Relaxed structures: Pm-3m RuAl(100) on P63mc InN(11-20)

4 cells of RuAl(100) on 1 of InN(11-20), with [001] along [0001]; the film is strained by +2.9% and −3.9% in the plane and +0.8% along its normal. The learned potential PET-MAD placed the film on the substrate, for up to three pairs of terminations. DFT then relaxed up to 6 Å on each side of the interface, with the rest of the substrate held and the rest of the film rigid, and the same atoms of each slab alone.

The strained slab of Pm-3m RuAl(100) alone (16 Al and 16 Ru atoms), relaxed in r2SCAN+rVV10:
32
Lattice="5.723 0 0 0 6.1322 0 0 0 24" pbc="T T F"
Ru 4.292 0.321 6.903
Ru 1.783 0.808 6.903
Ru 1.431 3.388 6.903
Ru 4.645 3.874 6.904
Al 0.089 2.011 8.38
Al 3.125 2.186 8.38
Al 2.95 5.077 8.38
Al 0.264 5.252 8.38
Ru 4.441 0.534 9.828
Ru 1.634 0.596 9.828
Ru 1.58 3.6 9.828
Ru 4.496 3.662 9.828
Al 0.163 2.081 11.325
Al 3.051 2.115 11.325
Al 3.025 5.147 11.325
Al 0.189 5.181 11.325
Ru 1.607 0.565 12.803
Ru 4.468 0.565 12.803
Ru 1.607 3.631 12.803
Ru 4.468 3.631 12.803
Al 0.177 2.098 14.264
Al 3.039 2.098 14.264
Al 0.177 5.164 14.264
Al 3.039 5.164 14.264
Ru 1.607 0.564 15.819
Ru 4.469 0.564 15.819
Ru 1.607 3.63 15.819
Ru 4.469 3.63 15.819
Al 0.177 2.1 17.101
Al 3.038 2.1 17.101
Al 0.177 5.166 17.101
Al 3.038 5.166 17.101

The interface (16 Al, 26 In, 26 N and 16 Ru atoms), relaxed in r2SCAN+rVV10:
84
Lattice="5.723 0 0 0 6.1322 0 0 0 48" pbc="T T F"
N 0.712 1.997 7.169
N 3.573 4.13 7.172
In 2.737 2.245 7.418
In 5.599 3.882 7.422
In 0.01 0.993 8.922
In 2.872 5.137 8.924
N 3.57 1.031 8.967
N 0.709 5.1 8.967
N 0.695 2.032 10.723
N 3.556 4.099 10.724
In 2.865 2.053 10.761
In 0.003 4.077 10.761
In 0.011 1.022 12.502
N 3.566 1.022 12.502
N 0.705 5.11 12.502
In 2.872 5.11 12.502
N 0.705 2.044 14.273
In 2.872 2.044 14.273
In 0.011 4.088 14.273
N 3.566 4.088 14.273
In 0.011 1.022 16.043
N 3.566 1.022 16.043
N 0.705 5.11 16.043
In 2.872 5.11 16.043
N 0.705 2.044 17.813
In 2.872 2.044 17.813
In 0.011 4.088 17.813
N 3.566 4.088 17.813
In 0.011 1.022 19.583
N 3.566 1.022 19.583
N 0.705 5.11 19.583
In 2.872 5.11 19.583
N 0.705 2.044 21.353
In 2.872 2.044 21.353
In 0.011 4.088 21.353
N 3.566 4.088 21.353
In 0.011 1.022 23.124
N 3.566 1.022 23.124
N 0.705 5.11 23.124
In 2.872 5.11 23.124
N 0.695 2.021 24.92
In 2.858 2.072 24.854
N 3.556 4.112 24.921
In 5.719 4.061 24.854
N 3.578 1.059 26.606
N 0.716 5.076 26.606
In 0.011 0.973 26.695
In 2.873 5.162 26.695
In 2.877 2.132 28.305
In 0.015 4.004 28.305
N 0.712 1.929 28.493
N 3.574 4.206 28.493
Al 0.692 1.547 30.388
Al 3.554 4.59 30.388
Al 3.615 1.49 30.755
Al 0.753 4.648 30.755
Ru 2.163 0.009 32.01
Ru 2.164 3.057 32.009
Ru 5.025 3.081 32.009
Ru 5.024 6.128 32.01
Al 0.727 1.535 33.515
Al 3.601 1.536 33.548
Al 0.74 4.601 33.548
Al 3.588 4.603 33.515
Ru 2.164 0.004 35.032
Ru 5.025 0.002 35.032
Ru 2.163 3.069 35.032
Ru 5.025 3.069 35.032
Al 0.732 1.536 36.502
Al 3.593 1.536 36.502
Al 0.732 4.602 36.502
Al 3.593 4.602 36.502
Ru 2.164 0.003 37.998
Ru 5.025 0.003 37.998
Ru 2.164 3.069 37.998
Ru 5.025 3.069 37.998
Al 0.733 1.536 39.474
Al 3.595 1.536 39.474
Al 0.733 4.603 39.474
Al 3.595 4.603 39.474
Ru 2.164 0.003 40.883
Ru 5.026 0.003 40.883
Ru 2.164 3.069 40.883
Ru 5.026 3.069 40.883

The strained slab of Pm-3m RuAl(100) alone (16 Al and 16 Ru atoms), relaxed in r2SCAN+rVV10:
32
Lattice="5.723 0 0 0 6.1322 0 0 0 24" pbc="T T F"
Al 0.739 1.538 6.93
Al 3.6 1.538 6.93
Al 0.739 4.604 6.93
Al 3.6 4.604 6.93
Ru 2.17 0.005 8.173
Ru 5.031 0.005 8.173
Ru 2.17 3.071 8.173
Ru 5.031 3.071 8.173
Al 0.739 1.538 9.739
Al 3.6 1.538 9.739
Al 0.739 4.604 9.739
Al 3.6 4.604 9.739
Ru 2.169 0.005 11.223
Ru 5.031 0.005 11.223
Ru 2.169 3.071 11.223
Ru 5.031 3.071 11.223
Al 0.738 1.538 12.7
Al 3.6 1.538 12.7
Al 0.738 4.604 12.7
Al 3.6 4.604 12.7
Ru 2.17 0.005 14.197
Ru 5.032 0.005 14.197
Ru 2.17 3.071 14.197
Ru 5.032 3.071 14.197
Al 0.74 1.538 15.672
Al 3.601 1.538 15.672
Al 0.74 4.605 15.672
Al 3.601 4.605 15.672
Ru 2.171 0.005 17.081
Ru 5.032 0.005 17.081
Ru 2.171 3.071 17.081
Ru 5.032 3.071 17.081
